Relaxed point defects in TiHfS6 (Pm)

Each is one defect in a periodic cell, named by the atoms that it adds and removes. Nearby atoms may have rearranged, and its site needn't be the most stable one. Unless it was free, the lattice is the bulk crystal's, which may come from another functional.

One interstitial Ti atom (Hf6S36Ti7, charge +2), loosely relaxed in r2SCAN+rVV10:
49
Lattice="3.9087 0 8.8256 10.1142 0 -0.0007 0 10.5121 0" pbc="T T T"
S 6.758 8.748 1.312
S 1.706 1.745 1.611
S 4.743 1.769 1.57
S 6.764 1.774 1.564
S 9.802 1.764 1.612
S 1.704 5.248 1.61
S 6.763 5.22 1.563
S 4.743 5.26 1.572
S 9.8 5.256 1.611
S 1.692 8.75 1.65
S 4.749 8.767 1.644
S 9.786 8.77 1.674
Ti 5.775 0.064 3.039
Ti 5.775 6.944 3.045
Ti 10.81 0.041 3.081
Ti 5.746 3.506 3.05
Ti 10.811 3.505 3.085
Ti 10.809 6.967 3.081
S 3.217 0.02 3.918
S 8.285 0.015 3.905
S 3.227 3.508 3.924
S 8.267 3.505 3.915
S 3.217 6.988 3.918
S 8.285 6.994 3.905
S 5.776 8.763 4.744
S 5.741 1.755 4.83
S 5.743 5.253 4.833
S 10.806 1.756 4.875
S 10.805 5.256 4.877
S 10.814 8.762 4.952
Hf 3.308 8.761 5.707
Hf 8.2 8.762 5.715
Hf 3.233 1.777 5.772
Hf 8.259 1.776 5.761
Hf 3.234 5.238 5.778
Hf 8.256 5.24 5.764
S 9.296 3.505 7.338
S 4.339 7.06 7.303
S 7.163 7.056 7.301
S 4.326 10.466 7.313
S 7.172 10.474 7.305
S 9.293 0.059 7.422
S 12.319 0.058 7.439
S 4.273 3.504 7.354
S 7.231 3.507 7.353
S 12.323 3.505 7.365
S 9.297 6.951 7.425
S 12.323 6.955 7.45
Ti 10.81 8.757 7.515

One interstitial Ti atom (Hf6S36Ti7, charge +4), loosely relaxed in r2SCAN+rVV10:
49
Lattice="3.9087 0 8.8256 10.1142 0 -0.0007 0 10.5121 0" pbc="T T T"
S 6.78 8.758 1.31
S 1.662 1.753 1.545
S 6.744 1.781 1.549
S 6.74 5.231 1.549
S 1.655 5.259 1.54
S 9.76 1.74 1.566
S 4.723 1.758 1.564
S 9.753 5.246 1.573
S 4.719 5.252 1.566
S 1.645 8.765 1.581
S 9.742 8.75 1.649
S 4.768 8.755 1.674
Ti 10.777 0.042 3.033
Ti 5.726 3.506 3.025
Ti 10.778 3.498 3.023
Ti 10.776 6.959 3.034
Ti 5.75 0.109 3.054
Ti 5.744 6.899 3.062
S 3.196 0.027 3.855
S 8.245 0.023 3.877
S 3.205 3.504 3.854
S 8.232 3.507 3.867
S 3.192 6.98 3.859
S 8.237 6.992 3.877
S 5.72 1.763 4.837
S 10.774 1.758 4.823
S 5.711 5.243 4.839
S 10.778 5.242 4.824
S 5.753 8.766 4.787
S 10.784 8.751 4.913
Hf 3.229 8.762 5.603
Hf 3.189 1.796 5.701
Hf 8.245 1.806 5.714
Hf 3.188 5.208 5.704
Hf 8.241 5.212 5.712
Hf 8.224 8.766 5.655
S 4.275 7.065 7.229
S 4.26 10.459 7.237
S 4.229 3.496 7.306
S 7.21 3.511 7.326
S 9.274 3.507 7.331
S 12.281 3.51 7.327
S 7.24 7.055 7.336
S 7.248 10.464 7.343
S 9.301 0.079 7.39
S 12.328 0.074 7.444
S 9.292 6.93 7.394
S 12.35 6.949 7.47
Ti 10.812 8.752 7.709

One interstitial Ti atom (Hf6S36Ti7, charge -2), loosely relaxed in r2SCAN+rVV10:
49
Lattice="3.9087 0 8.8256 10.1142 0 -0.0007 0 10.5121 0" pbc="T T T"
S 4.688 8.767 1.448
S 6.748 1.76 1.517
S 6.752 5.224 1.525
S 1.689 1.762 1.641
S 4.728 1.759 1.562
S 9.788 1.764 1.637
S 1.692 5.221 1.639
S 4.733 5.268 1.557
S 9.791 5.266 1.635
S 9.78 8.76 1.595
S 1.854 8.756 1.656
S 7.279 8.753 1.716
Ti 5.785 7.066 2.933
Ti 5.786 10.45 2.928
Ti 10.817 10.45 3.049
Ti 5.727 3.505 3.063
Ti 10.787 3.506 3.141
Ti 10.823 7.072 3.05
S 3.202 7.02 3.946
S 3.197 10.5 3.946
S 3.197 3.51 3.994
S 8.232 3.501 3.967
S 8.262 7.014 3.953
S 8.26 10.51 3.951
S 5.714 8.762 4.73
S 5.71 1.748 4.766
S 5.713 5.265 4.767
S 10.773 1.734 4.876
S 10.774 5.278 4.876
S 10.775 8.761 4.85
Hf 3.191 1.699 5.823
Hf 8.196 1.715 5.805
Hf 3.192 5.32 5.831
Hf 8.199 5.293 5.801
Hf 3.269 8.763 5.878
Hf 8.107 8.762 5.856
S 6.852 0.012 7.235
S 4.528 7.01 7.247
S 6.856 6.997 7.239
S 4.523 0.007 7.251
S 4.24 3.503 7.343
S 9.241 3.501 7.346
S 9.314 7.022 7.337
S 9.317 10.495 7.333
S 7.182 3.509 7.368
S 12.3 3.51 7.392
S 12.143 7.099 7.388
S 12.146 10.43 7.394
Ti 10.56 8.761 8.263

One interstitial Ti atom (Hf6S36Ti7, charge -4), loosely relaxed in r2SCAN+rVV10:
49
Lattice="3.9087 0 8.8256 10.1142 0 -0.0007 0 10.5121 0" pbc="T T T"
S 6.729 1.75 1.509
S 4.711 1.763 1.524
S 6.734 5.241 1.517
S 4.715 5.262 1.523
S 7.107 8.759 1.514
S 1.708 1.746 1.62
S 9.808 1.758 1.639
S 1.711 5.236 1.623
S 9.812 5.279 1.637
S 1.886 8.751 1.645
S 9.791 8.767 1.603
S 4.44 8.762 1.653
Ti 5.728 7.107 2.914
Ti 5.734 10.408 2.909
Ti 5.732 3.497 3.043
Ti 10.814 3.501 3.134
Ti 10.844 7.092 3.076
Ti 10.842 10.424 3.073
S 8.259 3.5 3.944
S 8.275 7.033 3.927
S 8.276 10.479 3.93
S 3.224 3.51 3.984
S 3.217 7.035 3.98
S 3.216 10.49 3.978
S 5.738 1.744 4.746
S 5.741 5.273 4.744
S 5.752 8.763 4.737
S 10.809 1.745 4.87
S 10.806 5.272 4.869
S 10.808 8.762 4.885
Hf 3.256 1.7 5.814
Hf 8.229 1.701 5.767
Hf 3.262 5.321 5.82
Hf 8.234 5.316 5.771
Hf 3.351 8.768 5.894
Hf 8.15 8.757 5.856
S 6.882 0.013 7.228
S 6.885 6.999 7.234
S 4.625 0.014 7.259
S 7.212 3.513 7.319
S 9.265 3.493 7.316
S 4.63 7.002 7.261
S 9.376 7.011 7.305
S 9.361 10.504 7.312
S 12.23 10.5 7.349
S 4.29 3.498 7.36
S 12.349 3.515 7.376
S 12.252 7.042 7.369
Ti 10.769 8.762 7.991

One interstitial Ti atom (Hf6S36Ti7, charge +3, atomic moments summing to 0.8 μB), loosely relaxed in r2SCAN+rVV10:
49
Lattice="3.9087 0 8.8256 10.1142 0 -0.0007 0 10.5121 0" pbc="T T T"
S 6.753 8.753 1.299
S 6.742 1.776 1.544
S 6.741 5.224 1.544
S 1.682 1.748 1.569
S 4.721 1.764 1.553
S 9.778 1.752 1.569
S 1.679 5.253 1.568
S 4.72 5.253 1.557
S 9.776 5.252 1.57
S 1.67 8.755 1.615
S 4.741 8.761 1.638
S 9.764 8.76 1.64
Ti 10.785 0.04 3.043
Ti 5.749 0.082 3.029
Ti 5.726 3.504 3.024
Ti 10.786 3.503 3.036
Ti 5.747 6.923 3.037
Ti 10.783 6.965 3.043
S 3.196 0.024 3.88
S 8.256 0.017 3.87
S 3.207 3.506 3.877
S 8.242 3.504 3.869
S 3.193 6.984 3.882
S 8.254 6.99 3.872
S 5.719 1.756 4.817
S 10.783 1.757 4.836
S 5.716 5.25 4.821
S 10.781 5.251 4.837
S 5.751 8.762 4.752
S 10.79 8.759 4.93
Hf 3.258 8.763 5.641
Hf 3.203 1.791 5.723
Hf 8.242 1.791 5.712
Hf 3.201 5.219 5.727
Hf 8.237 5.219 5.714
Hf 8.203 8.762 5.654
S 4.239 3.506 7.319
S 7.208 3.503 7.312
S 9.274 3.505 7.309
S 12.288 3.503 7.325
S 4.268 7.065 7.28
S 7.203 7.056 7.3
S 4.261 10.463 7.289
S 7.202 10.467 7.297
S 9.264 0.08 7.408
S 12.316 0.076 7.437
S 9.266 6.926 7.408
S 12.325 6.937 7.458
Ti 10.79 8.758 7.605

One interstitial Ti atom (Hf6S36Ti7, charge +1, atomic moments summing to 0.7 μB), loosely relaxed in r2SCAN+rVV10:
49
Lattice="3.9087 0 8.8256 10.1142 0 -0.0007 0 10.5121 0" pbc="T T T"
S 6.753 8.754 1.325
S 6.76 1.773 1.546
S 4.744 5.258 1.548
S 1.701 1.746 1.635
S 4.736 1.758 1.558
S 9.797 1.763 1.64
S 6.766 5.233 1.551
S 1.707 5.252 1.636
S 9.803 5.268 1.622
S 4.74 8.761 1.641
S 1.686 8.75 1.657
S 9.782 8.772 1.696
Ti 5.768 0.066 3.032
Ti 5.744 3.506 3.026
Ti 5.767 6.942 3.039
Ti 10.808 0.03 3.11
Ti 10.808 3.515 3.105
Ti 10.808 6.978 3.109
S 3.223 0.002 3.937
S 3.225 3.517 3.939
S 8.265 3.515 3.929
S 3.231 7 3.929
S 8.269 7.006 3.915
S 8.271 10.509 3.923
S 5.774 8.775 4.727
S 5.741 1.766 4.81
S 5.742 5.229 4.797
S 10.807 1.759 4.888
S 10.807 5.263 4.891
S 10.816 8.764 4.96
Hf 3.248 1.759 5.777
Hf 8.245 1.761 5.763
Hf 3.273 5.269 5.806
Hf 8.223 5.271 5.79
Hf 3.375 8.74 5.789
Hf 8.14 8.741 5.793
S 4.597 7.029 7.238
S 6.914 7.026 7.228
S 9.279 3.509 7.338
S 9.337 6.977 7.341
S 4.443 10.505 7.297
S 7.068 10.508 7.295
S 9.307 0.038 7.366
S 12.317 0.03 7.391
S 4.29 3.496 7.361
S 7.218 3.5 7.358
S 12.343 3.51 7.371
S 12.294 6.987 7.365
Ti 10.809 8.71 7.564

One interstitial Ti atom (Hf6S36Ti7, charge -3, atomic moments summing to 0.8 μB), loosely relaxed in r2SCAN+rVV10:
49
Lattice="3.9087 0 8.8256 10.1142 0 -0.0007 0 10.5121 0" pbc="T T T"
S 6.731 1.749 1.51
S 4.713 1.764 1.531
S 6.735 5.243 1.516
S 4.718 5.258 1.528
S 7.107 8.758 1.512
S 1.708 1.748 1.623
S 9.808 1.759 1.643
S 1.711 5.234 1.625
S 9.811 5.276 1.639
S 9.794 8.766 1.613
S 1.887 8.754 1.656
S 4.455 8.759 1.659
Ti 5.731 7.095 2.917
Ti 5.734 10.418 2.911
Ti 5.733 3.501 3.04
Ti 10.813 3.504 3.131
Ti 10.846 7.082 3.068
Ti 10.843 10.435 3.067
S 8.259 3.501 3.94
S 8.275 7.033 3.926
S 8.274 10.486 3.927
S 3.222 3.509 3.981
S 3.218 7.024 3.977
S 3.216 10.498 3.974
S 5.737 1.75 4.746
S 5.739 5.263 4.746
S 5.752 8.762 4.735
S 10.807 1.745 4.871
S 10.805 5.271 4.87
S 10.81 8.762 4.886
Hf 3.254 1.707 5.813
Hf 8.227 1.709 5.767
Hf 3.259 5.31 5.821
Hf 8.232 5.306 5.767
Hf 8.143 8.76 5.848
Hf 3.355 8.765 5.884
S 6.883 0.013 7.222
S 6.887 6.999 7.225
S 4.621 0.013 7.254
S 7.21 3.513 7.322
S 9.265 3.498 7.317
S 4.626 7.003 7.253
S 9.367 7.016 7.314
S 9.359 10.503 7.316
S 4.289 3.499 7.361
S 12.347 3.512 7.379
S 12.251 7.045 7.37
S 12.24 10.492 7.359
Ti 10.765 8.763 7.991

One interstitial S atom (Hf6S37Ti6, charge +2), loosely relaxed in r2SCAN+rVV10:
49
Lattice="3.9087 0 8.8256 10.1142 0 -0.0007 0 10.5121 0" pbc="T T T"
S 4.732 4.756 1.4
S 4.746 9.273 1.401
S 1.625 5.232 1.519
S 9.724 5.229 1.535
S 1.632 8.766 1.517
S 9.73 8.804 1.539
S 1.692 1.745 1.574
S 6.788 1.739 1.58
S 4.776 1.761 1.629
S 9.786 1.758 1.566
S 6.681 5.227 1.579
S 6.686 8.749 1.579
S 4.152 6.985 2.149
Ti 10.784 0.008 3.04
Ti 10.779 3.49 3.04
Ti 10.73 7.006 2.954
Ti 5.815 0.053 3.101
Ti 5.808 3.439 3.106
Ti 6.237 7.019 3.454
S 2.94 6.997 3.803
S 3.211 3.512 3.903
S 8.28 3.522 3.923
S 8.449 7.016 3.897
S 3.22 10.499 3.905
S 8.287 10.495 3.923
S 10.806 1.753 4.824
S 10.796 5.254 4.816
S 10.804 8.767 4.818
S 5.757 1.749 4.89
S 5.716 5.234 4.881
S 5.725 8.788 4.893
Hf 3.205 1.753 5.757
Hf 8.289 1.757 5.759
Hf 3.182 5.204 5.793
Hf 8.297 5.242 5.813
Hf 3.188 8.807 5.792
Hf 8.306 8.785 5.821
S 4.241 0.008 7.345
S 9.331 0.027 7.346
S 4.244 3.497 7.341
S 9.328 3.497 7.341
S 4.226 7.005 7.297
S 12.272 7.006 7.295
S 7.262 0.014 7.351
S 12.288 0.006 7.358
S 7.26 3.5 7.35
S 12.291 3.491 7.368
S 7.251 7.011 7.358
S 9.321 7.011 7.394

One interstitial S atom (Hf6S37Ti6, charge +4), loosely relaxed in r2SCAN+rVV10:
49
Lattice="3.9087 0 8.8256 10.1142 0 -0.0007 0 10.5121 0" pbc="T T T"
S 4.614 1.453 1.021
S 1.735 5.208 1.548
S 9.829 5.19 1.532
S 1.668 1.751 1.558
S 9.762 1.759 1.575
S 4.728 5.133 1.617
S 6.741 5.305 1.62
S 4.68 8.631 1.568
S 9.808 8.738 1.588
S 1.711 8.762 1.645
S 6.694 8.849 1.551
S 6.494 1.878 1.652
Ti 5.635 -0.001 2.999
Ti 10.786 0.061 3.01
Ti 10.815 3.49 3.043
Ti 10.855 6.906 2.977
Ti 5.713 7.009 3.009
Ti 5.716 3.724 3.299
S 8.28 0.107 3.8
S 8.236 3.489 3.846
S 8.338 6.935 3.784
S 3.214 0.011 3.91
S 3.249 3.458 3.888
S 3.256 6.987 3.921
S 5.737 1.752 4.833
S 10.835 5.239 4.822
S 5.641 8.782 4.798
S 10.783 1.696 4.884
S 5.772 5.376 4.92
S 11.046 8.671 4.879
Hf 7.978 8.773 5.315
Hf 8.307 5.22 5.678
Hf 3.242 1.744 5.815
Hf 8.268 1.848 5.763
Hf 3.25 5.233 5.792
Hf 3.339 8.753 5.859
S 10.09 8.712 6.738
S 7.278 10.464 7.226
S 7.262 3.514 7.349
S 9.326 3.65 7.331
S 7.37 6.964 7.306
S 4.327 0.021 7.404
S 4.276 3.499 7.362
S 12.321 3.493 7.368
S 4.386 6.955 7.36
S 12.446 6.995 7.432
S 12.376 10.51 7.407
S 9.393 6.859 7.514
S 9.084 0.463 8.05

One interstitial S atom (Hf6S37Ti6, charge -2), loosely relaxed in r2SCAN+rVV10:
49
Lattice="3.9087 0 8.8256 10.1142 0 -0.0007 0 10.5121 0" pbc="T T T"
S 1.61 8.749 1.5
S 6.759 8.766 1.517
S 1.709 1.788 1.575
S 4.764 1.78 1.566
S 6.783 1.773 1.568
S 9.804 1.799 1.6
S 1.687 5.274 1.6
S 4.754 5.3 1.607
S 6.779 5.267 1.591
S 9.777 5.317 1.644
S 4.738 8.797 1.592
S 9.739 8.955 1.86
Ti 5.773 0.027 3.052
Ti 10.868 0.089 3.132
Ti 5.772 3.503 3.06
Ti 10.795 3.516 3.06
Ti 5.766 7.06 3.054
Ti 10.81 7.071 3.096
S 8.272 0.044 3.943
S 3.231 3.458 3.909
S 3.223 7.056 3.901
S 3.237 10.5 3.912
S 8.281 3.526 3.968
S 8.276 7.065 3.978
S 5.766 1.785 4.805
S 10.805 1.825 4.843
S 5.77 5.286 4.822
S 10.791 5.277 4.828
S 5.758 8.806 4.796
S 10.828 8.82 4.831
Hf 3.236 5.215 5.685
Hf 3.239 1.647 5.835
Hf 8.269 5.318 5.814
Hf 8.276 1.719 5.873
Hf 3.211 8.79 5.898
Hf 8.272 8.876 5.894
S 11.847 6.797 7.004
S 4.625 6.872 7.117
S 4.517 0.01 7.217
S 7.003 0.043 7.247
S 12.045 0.038 7.204
S 9.544 0.051 7.25
S 4.283 3.497 7.307
S 12.347 3.49 7.338
S 7.263 3.553 7.407
S 9.323 3.56 7.371
S 9.32 7.046 7.385
S 7.201 7.059 7.397
S 13.209 7.65 8.238

Hf in place of one S atom (Hf7S35Ti6, charge +2), loosely relaxed in r2SCAN+rVV10:
48
Lattice="3.9087 0 8.8256 10.1142 0 -0.0007 0 10.5121 0" pbc="T T T"
Hf 8.35 10.37 1.059
S 6.716 1.875 1.444
S 1.781 1.696 1.542
S 9.886 1.907 1.495
S 1.748 5.208 1.537
S 6.759 8.678 1.508
S 4.704 1.717 1.554
S 4.728 5.233 1.554
S 6.742 5.288 1.584
S 9.849 5.295 1.598
S 9.863 8.645 1.551
S 2.103 8.761 1.642
S 4.4 8.774 1.635
Ti 5.688 7.015 3.014
Ti 10.922 7 3.019
Ti 5.64 10.452 2.993
Ti 10.978 10.45 3.013
Ti 5.742 3.557 3.07
Ti 10.86 3.564 3.082
S 8.302 0.009 3.766
S 3.25 0.009 3.95
S 8.293 3.514 3.863
S 3.239 3.554 3.891
S 3.24 6.942 3.925
S 8.288 7.018 3.856
S 5.747 1.724 4.798
S 10.844 1.741 4.79
S 5.754 5.277 4.824
S 10.846 5.276 4.834
S 5.735 8.789 4.827
S 10.847 8.757 4.817
Hf 3.223 1.832 5.7
Hf 8.299 1.771 5.713
Hf 8.297 5.274 5.72
Hf 3.217 8.689 5.718
Hf 8.295 8.749 5.714
Hf 3.25 5.258 5.814
S 7.258 0.007 7.253
S 9.342 0.008 7.259
S 4.277 3.443 7.345
S 7.267 3.508 7.281
S 9.331 3.514 7.279
S 7.268 7.018 7.295
S 9.33 7.029 7.287
S 13.003 0.007 7.45
S 12.323 3.483 7.354
S 12.326 7.02 7.373
S 4.275 7.071 7.356

Hf in place of one S atom (Hf7S35Ti6, charge +4), loosely relaxed in r2SCAN+rVV10:
48
Lattice="3.9087 0 8.8256 10.1142 0 -0.0007 0 10.5121 0" pbc="T T T"
Hf 8.02 10.496 0.221
S 1.525 8.801 1.446
S 1.531 1.697 1.462
S 9.618 1.732 1.495
S 6.778 1.805 1.488
S 1.619 5.249 1.532
S 9.714 5.256 1.52
S 6.761 8.677 1.468
S 9.612 8.778 1.514
S 4.797 5.269 1.63
S 4.762 1.714 1.699
S 6.811 5.246 1.653
S 4.75 8.82 1.715
Ti 10.727 0.003 3.034
Ti 10.723 3.564 3.018
Ti 10.723 6.954 3.013
Ti 5.791 3.565 3.134
Ti 5.786 6.941 3.142
Ti 5.813 10.51 3.155
S 3.211 0 3.813
S 3.222 3.584 3.792
S 3.211 6.929 3.792
S 8.304 0.001 3.992
S 8.271 3.505 3.954
S 8.272 7.006 3.955
S 10.826 1.78 4.768
S 10.8 5.254 4.807
S 10.828 8.728 4.766
S 5.798 1.731 4.908
S 5.742 5.256 4.901
S 5.8 8.785 4.907
Hf 3.247 1.87 5.55
Hf 3.247 8.65 5.551
Hf 3.194 5.26 5.75
Hf 8.391 1.791 5.84
Hf 8.296 5.255 5.827
Hf 8.392 8.722 5.839
S 3.426 0.005 7.295
S 9.803 0.003 7.302
S 12.298 3.423 7.269
S 4.245 3.473 7.26
S 4.258 7.051 7.251
S 12.311 7.095 7.286
S 7.291 3.491 7.393
S 9.36 3.534 7.416
S 7.303 7.021 7.402
S 9.371 6.982 7.405
S 7.732 0.001 7.614

Hf in place of one S atom (Hf7S35Ti6, charge +6), loosely relaxed in r2SCAN+rVV10:
48
Lattice="3.9087 0 8.8256 10.1142 0 -0.0007 0 10.5121 0" pbc="T T T"
S 1.763 1.157 1.14
S 1.737 8.447 1.394
S 9.81 8.572 1.372
S 6.954 1.823 1.649
S 1.75 5.145 1.591
S 9.838 5.175 1.616
S 4.843 5.377 1.615
S 6.863 5.364 1.58
S 6.863 8.858 1.649
S 4.913 1.803 1.656
S 4.838 8.923 1.689
S 10.207 1.935 1.962
Ti 10.832 10.277 2.645
Ti 5.896 3.627 3.025
Ti 10.803 6.942 2.957
Ti 5.937 0.095 3.083
Ti 5.836 7.079 3.077
Ti 10.953 3.838 3.337
S 3.315 3.529 3.797
S 3.273 7.141 3.846
S 8.291 7.066 3.953
S 2.826 0.078 4.057
S 8.4 3.577 4.055
S 8.782 0.214 4.199
S 5.887 1.828 4.869
S 5.78 5.287 4.859
S 10.849 8.445 4.894
S 5.82 8.877 4.869
S 10.817 5.471 4.956
Hf 3.501 1.797 5.631
S 11.042 2.612 5.612
Hf 3.277 5.381 5.568
Hf 10.885 0.129 5.706
Hf 3.388 8.693 5.848
Hf 8.259 8.738 5.849
Hf 8.21 5.363 5.899
Hf 8.211 2.013 6.034
S 12.303 3.399 7.106
S 4.39 0.086 7.24
S 4.365 6.804 7.312
S 12.417 6.945 7.339
S 7.344 0.037 7.435
S 6.969 3.67 7.442
S 9.294 7.113 7.45
S 7.225 7.101 7.487
S 12.488 10.452 7.646
S 9.381 0.102 7.683
S 9.033 3.695 7.689

Hf in place of one S atom (Hf7S35Ti6, charge -2), loosely relaxed in r2SCAN+rVV10:
48
Lattice="3.9087 0 8.8256 10.1142 0 -0.0007 0 10.5121 0" pbc="T T T"
S 6.743 1.739 1.493
S 4.725 1.755 1.516
S 6.748 5.219 1.54
S 4.723 5.258 1.546
S 4.727 8.79 1.537
S 6.751 8.751 1.525
S 1.696 1.737 1.556
S 9.779 1.76 1.563
S 1.698 5.263 1.568
S 9.785 5.284 1.572
S 1.698 8.719 1.571
S 9.785 8.749 1.569
Ti 5.752 0.013 3.005
Ti 5.733 3.478 3.007
Ti 10.8 3.498 2.977
Ti 5.741 7.009 3.006
Ti 10.797 10.51 2.974
Ti 10.8 7.003 3.05
S 3.207 7.006 3.934
S 8.278 7.005 3.925
S 3.131 0.109 3.978
S 8.338 0.093 3.96
S 3.138 3.388 3.981
S 8.361 3.386 3.974
S 5.755 1.748 4.696
S 5.75 5.255 4.745
S 5.745 8.751 4.747
S 10.809 5.208 4.826
S 10.802 8.808 4.826
Hf 10.824 1.767 5.783
Hf 3.262 5.191 5.785
Hf 8.248 5.188 5.771
Hf 3.254 8.835 5.783
Hf 8.244 8.825 5.777
Hf 7.898 1.748 6.031
Hf 3.629 1.758 6.044
S 9.422 0.116 7.15
S 12.204 0.127 7.166
S 9.431 3.392 7.15
S 12.221 3.393 7.179
S 4.682 3.629 7.322
S 6.85 3.625 7.309
S 4.29 7.012 7.296
S 7.228 7.003 7.307
S 9.281 7.004 7.306
S 12.351 7.011 7.327
S 4.67 10.387 7.317
S 6.837 10.385 7.306

Hf in place of one S atom (Hf7S35Ti6, charge +1, atomic moments summing to 0.6 μB), loosely relaxed in r2SCAN+rVV10:
48
Lattice="3.9087 0 8.8256 10.1142 0 -0.0007 0 10.5121 0" pbc="T T T"
Hf 8.348 10.449 1.081
S 6.738 1.825 1.499
S 9.887 1.85 1.535
S 1.75 5.239 1.532
S 6.781 8.692 1.525
S 4.606 1.744 1.579
S 1.899 1.751 1.579
S 4.725 5.248 1.553
S 6.737 5.267 1.579
S 9.851 5.269 1.595
S 9.853 8.671 1.569
S 2.115 8.751 1.639
S 4.391 8.759 1.634
Ti 5.628 10.462 2.946
Ti 5.696 7.03 3.011
Ti 10.91 7.016 3.017
Ti 11.008 10.46 2.959
Ti 5.727 3.523 3.052
Ti 10.879 3.534 3.059
S 8.288 0.008 3.783
S 8.292 3.505 3.858
S 3.235 3.559 3.906
S 3.237 6.94 3.928
S 8.288 7.019 3.858
S 3.254 0.002 3.951
S 5.739 1.72 4.804
S 10.843 1.737 4.79
S 5.753 5.269 4.814
S 10.847 5.272 4.821
S 5.733 8.791 4.821
S 10.85 8.77 4.809
Hf 3.215 1.826 5.699
Hf 8.295 1.765 5.707
Hf 8.298 5.268 5.706
Hf 3.216 8.692 5.714
Hf 8.293 8.752 5.707
Hf 3.252 5.258 5.816
S 7.251 0.008 7.253
S 9.333 0.003 7.261
S 4.273 3.431 7.35
S 7.267 3.512 7.276
S 9.33 3.507 7.273
S 7.274 7.014 7.29
S 9.335 7.022 7.272
S 12.979 0.002 7.436
S 12.321 3.486 7.36
S 12.329 7.019 7.378
S 4.278 7.076 7.358

Hf in place of one S atom (Hf7S35Ti6, charge +5, atomic moments summing to 0.7 μB), loosely relaxed in r2SCAN+rVV10:
48
Lattice="3.9087 0 8.8256 10.1142 0 -0.0007 0 10.5121 0" pbc="T T T"
S 1.718 1.212 1.15
S 1.729 8.496 1.4
S 9.809 8.626 1.431
S 4.89 1.796 1.647
S 6.93 1.807 1.637
S 1.77 5.173 1.586
S 9.858 5.201 1.615
S 4.842 5.364 1.609
S 6.861 5.35 1.582
S 6.847 8.86 1.632
S 4.823 8.905 1.683
S 10.149 1.963 1.992
Ti 10.864 10.321 2.722
Ti 5.886 3.609 3.023
Ti 10.815 6.965 2.963
Ti 5.907 0.086 3.082
Ti 5.835 7.075 3.07
Ti 10.981 3.829 3.313
S 3.327 3.507 3.826
S 3.275 7.141 3.859
S 8.296 7.07 3.953
S 2.89 0.057 4.054
S 8.393 3.575 4.052
S 8.763 0.191 4.184
S 5.881 1.827 4.853
S 5.777 5.285 4.852
S 10.813 5.464 4.942
S 10.861 8.455 4.905
S 5.826 8.859 4.853
S 11.06 2.602 5.59
Hf 3.273 5.376 5.571
Hf 3.515 1.75 5.692
Hf 10.899 0.132 5.753
Hf 8.211 5.361 5.887
Hf 3.407 8.711 5.87
Hf 8.262 8.756 5.859
Hf 8.203 1.976 6.017
S 12.29 3.409 7.098
S 4.503 0.048 7.238
S 4.366 6.779 7.324
S 12.422 6.961 7.347
S 7.244 0.045 7.375
S 6.975 3.667 7.425
S 9.292 7.096 7.449
S 7.224 7.101 7.481
S 12.496 0 7.616
S 9.363 0.058 7.641
S 9.038 3.671 7.663

Hf in place of one S atom (Hf7S35Ti6, charge -1, atomic moments summing to 2.2 μB), loosely relaxed in r2SCAN+rVV10:
48
Lattice="3.9087 0 8.8256 10.1142 0 -0.0007 0 10.5121 0" pbc="T T T"
S 6.747 1.737 1.507
S 4.724 1.755 1.528
S 6.75 5.223 1.531
S 1.692 5.277 1.539
S 4.723 5.254 1.542
S 1.698 8.712 1.549
S 9.791 8.737 1.54
S 4.727 8.78 1.535
S 6.753 8.752 1.528
S 1.693 1.738 1.576
S 9.782 1.758 1.591
S 9.786 5.293 1.551
Ti 5.739 3.492 2.986
Ti 10.8 3.552 2.977
Ti 5.742 7.005 3.005
Ti 5.748 10.509 2.984
Ti 10.797 10.454 2.972
Ti 10.802 7.002 3.061
S 3.217 7.004 3.928
S 8.27 7.005 3.921
S 3.123 0.105 3.988
S 8.35 0.099 3.973
S 3.126 3.388 3.99
S 8.367 3.39 3.988
S 5.754 1.747 4.69
S 5.75 5.246 4.743
S 5.746 8.76 4.743
S 10.808 5.231 4.837
S 10.804 8.789 4.833
Hf 10.82 1.773 5.801
Hf 3.253 5.206 5.78
Hf 8.252 5.21 5.773
Hf 3.25 8.812 5.78
Hf 8.25 8.809 5.771
Hf 3.656 1.753 6.042
Hf 7.864 1.753 6.034
S 9.425 0.136 7.147
S 12.212 0.142 7.166
S 9.423 3.377 7.158
S 12.219 3.374 7.177
S 4.676 3.633 7.318
S 6.844 3.633 7.31
S 4.293 7.006 7.297
S 7.226 7.009 7.312
S 9.281 7.008 7.316
S 12.353 7.01 7.339
S 4.675 10.381 7.313
S 6.84 10.381 7.306

Ti in place of one S atom (Hf6S35Ti7, charge +2, atomic moments summing to 1.5 μB), loosely relaxed in r2SCAN+rVV10:
48
Lattice="3.9087 0 8.8256 10.1142 0 -0.0007 0 10.5121 0" pbc="T T T"
Ti 8.357 -0.001 1.026
S 1.784 1.71 1.55
S 6.779 1.801 1.49
S 9.844 1.823 1.531
S 1.721 5.247 1.546
S 6.781 8.704 1.504
S 9.844 8.673 1.516
S 4.72 1.717 1.562
S 4.757 5.257 1.568
S 6.773 5.25 1.571
S 9.819 5.253 1.576
S 1.779 8.775 1.557
S 4.727 8.787 1.554
Ti 5.762 3.527 3.047
Ti 10.845 3.533 3.044
Ti 10.839 6.968 3.049
Ti 5.735 10.505 3.033
Ti 10.888 10.51 3.039
Ti 5.763 6.976 3.053
S 8.302 10.508 3.784
S 3.235 3.536 3.868
S 8.292 3.5 3.874
S 3.236 6.966 3.872
S 8.292 7.002 3.876
S 3.246 10.506 3.907
S 5.752 1.727 4.822
S 10.836 1.748 4.808
S 5.762 5.252 4.826
S 10.834 5.251 4.825
S 5.75 8.781 4.825
S 10.83 8.758 4.807
Hf 3.216 1.808 5.694
Hf 8.298 1.756 5.73
Hf 8.296 5.252 5.74
Hf 3.211 8.7 5.694
Hf 8.297 8.75 5.73
Hf 3.247 5.254 5.763
S 7.262 -0.001 7.279
S 4.271 3.443 7.318
S 7.268 3.496 7.306
S 9.331 3.495 7.299
S 12.323 3.493 7.326
S 7.27 7.009 7.308
S 9.333 7.013 7.296
S 12.322 7.011 7.328
S 4.269 7.062 7.319
S 9.348 10.508 7.276
S 12.981 10.508 7.426
